Relaxed structures: Im-3m Fe(100) on Pm-3m FeRh(100)

1 cell of Fe(100) on 1 of FeRh(100), with [010] along [010]; the film is strained by +4.5% and +4.5% in the plane and −5.0% along its normal. The learned potential PET-MAD placed the film on the substrate, for up to three pairs of terminations. DFT then relaxed up to 6 Å on each side of the interface, with the rest of the substrate held and the rest of the film rigid, and the same atoms of each slab alone.

The interface (13 Fe and 4 Rh atoms), relaxed in r2SCAN+rVV10:
17
Lattice="2.9844 0 0 0 2.9844 0 0 0 35.84" pbc="T T F"
Rh 1.492 1.492 6.597
Fe 0 0 8.089
Rh 1.492 1.492 9.581
Fe 0 0 11.073
Rh 1.492 1.492 12.56
Fe 0 0 14.061
Rh 1.492 1.492 15.53
Fe 0 0 17.034
Fe 1.493 1.493 18.399
Fe 0.001 0.001 19.753
Fe 1.494 1.494 21.114
Fe 0.002 0.002 22.463
Fe 1.494 1.494 23.82
Fe 0.002 0.002 25.176
Fe 1.494 1.494 26.533
Fe 0.002 0.002 27.889
Fe 1.494 1.494 29.245

The slab of Pm-3m FeRh(100) alone (4 Fe and 4 Rh atoms), relaxed in r2SCAN+rVV10:
8
Lattice="2.9844 0 0 0 2.9844 0 0 0 24" pbc="T T F"
Rh 1.492 1.492 6.777
Fe 0 0 8.27
Rh 1.492 1.492 9.762
Fe 0 0 11.254
Rh 1.492 1.492 12.748
Fe 0 0 14.216
Rh 1.492 1.493 15.757
Fe 0 0 17.093

The strained slab of Im-3m Fe(100) alone (9 Fe atoms), relaxed in r2SCAN+rVV10:
9
Lattice="2.9844 0 0 0 2.9844 0 0 0 24" pbc="T T F"
Fe 1.498 1.498 6.645
Fe 0.006 0.006 7.889
Fe 1.498 1.498 9.287
Fe 0.006 0.006 10.636
Fe 1.498 1.498 12
Fe 0.006 0.006 13.356
Fe 1.498 1.498 14.713
Fe 0.006 0.006 16.069
Fe 1.498 1.498 17.425
